Relaxed surfaces of Sn2S3 (Pnma)

Miller indices refer to the conventional cell with roughly a = 8.7 Å, b = 3.7 Å, c = 13.8 Å. A slab's termination, or an adsorbate's site, needn't be the most stable one. Unless it was free, the lattice is the bulk crystal's, which may come from another functional.

A (103) slab (36 S and 24 Sn atoms), relaxed in r2SCAN+rVV10:
60
Lattice="3.7579 0 0 0 30.3811 0 0 0 30.7809" pbc="T T F"
Sn 0.939 27.997 7.111
S 2.818 29.778 7.269
S 0.939 27.897 9.701
S 0.939 12.628 9.762
S 2.818 15.829 9.805
Sn 2.818 29.673 9.816
S 0.939 19.019 9.918
S 0.939 1.081 9.956
Sn 2.818 13.68 11.154
Sn 0.939 16.907 11.247
Sn 0.939 10.455 11.312
Sn 0.939 5.136 11.427
Sn 2.818 20.136 11.392
S 2.818 6.986 11.557
S 2.818 29.58 12.368
Sn 0.939 0.994 12.518
S 2.818 2.749 12.643
S 0.939 14.72 12.647
S 2.818 11.623 12.678
S 2.818 17.869 12.737
S 0.939 26.738 13.789
S 2.818 23.581 13.915
S 0.939 5.257 14.061
Sn 2.818 7.02 14.065
S 0.939 8.821 14.142
S 0.939 20.477 14.076
S 0.939 0.822 15.03
Sn 2.818 27.975 15.137
Sn 0.939 24.716 15.284
Sn 2.818 2.611 15.407
Sn 0.939 13.291 15.374
Sn 2.818 21.566 15.497
Sn 0.939 18.308 15.643
S 2.818 15.08 15.751
S 2.818 7.08 16.639
Sn 0.939 8.882 16.716
S 2.818 10.645 16.719
S 2.818 25.806 16.705
S 0.939 22.702 16.866
S 2.818 19.545 16.991
S 0.939 28.414 18.044
S 2.818 1.182 18.134
S 0.939 4.279 18.103
S 0.939 13.153 18.138
Sn 2.818 14.908 18.263
S 0.939 16.702 18.413
S 0.939 8.916 19.223
Sn 2.818 10.766 19.354
Sn 0.939 26.147 19.388
Sn 2.818 5.446 19.469
Sn 2.818 29.376 19.534
Sn 0.939 2.221 19.627
S 2.818 14.82 20.825
S 2.818 27.263 20.863
S 0.939 0.073 20.976
S 2.818 3.274 21.019
Sn 0.939 16.61 20.964
S 2.818 18.386 21.08
S 0.939 16.505 23.512
Sn 2.818 18.285 23.669

A (102) slab (24 S and 16 Sn atoms), relaxed in r2SCAN+rVV10 with the first 20 atoms held:
40
Lattice="3.7579 0 0 0 22.8126 0 0 0 29.0152" pbc="T T F"
S 0.939 12.594 12.516
Sn 0.939 5.142 12.68
S 2.818 21.746 12.726
Sn 0.939 0.701 13.132
S 2.818 15.721 13.135
S 2.818 6.896 13.269
S 2.818 2.412 13.477
Sn 0.939 10.094 13.638
S 0.939 18.789 13.65
Sn 2.818 13.336 14.096
Sn 0.939 16.536 14.756
S 2.818 11.083 15.202
Sn 2.818 19.778 15.214
S 0.939 4.647 15.375
S 0.939 0.163 15.583
Sn 2.818 6.358 15.72
S 0.939 14.15 15.717
S 0.939 8.126 16.126
Sn 2.818 1.917 16.172
S 2.818 17.278 16.336
Sn 0.939 20.923 7.303
S 2.818 22.664 7.712
S 0.939 20.456 9.852
Sn 2.818 22.193 10.218
S 0.939 1.139 10.609
S 0.939 19.638 18.086
S 2.818 5.987 18.283
Sn 0.939 7.758 18.635
S 2.818 22.726 18.693
S 2.818 9.496 18.977
Sn 0.939 17.166 19.011
S 0.939 2.972 19.2
Sn 2.818 20.327 19.716
Sn 0.939 0.666 20.332
S 2.818 18.019 20.659
Sn 2.818 3.862 20.755
S 0.939 7.325 21.154
S 0.939 21.146 21.32
Sn 2.818 9.076 21.535
S 2.818 1.47 21.892
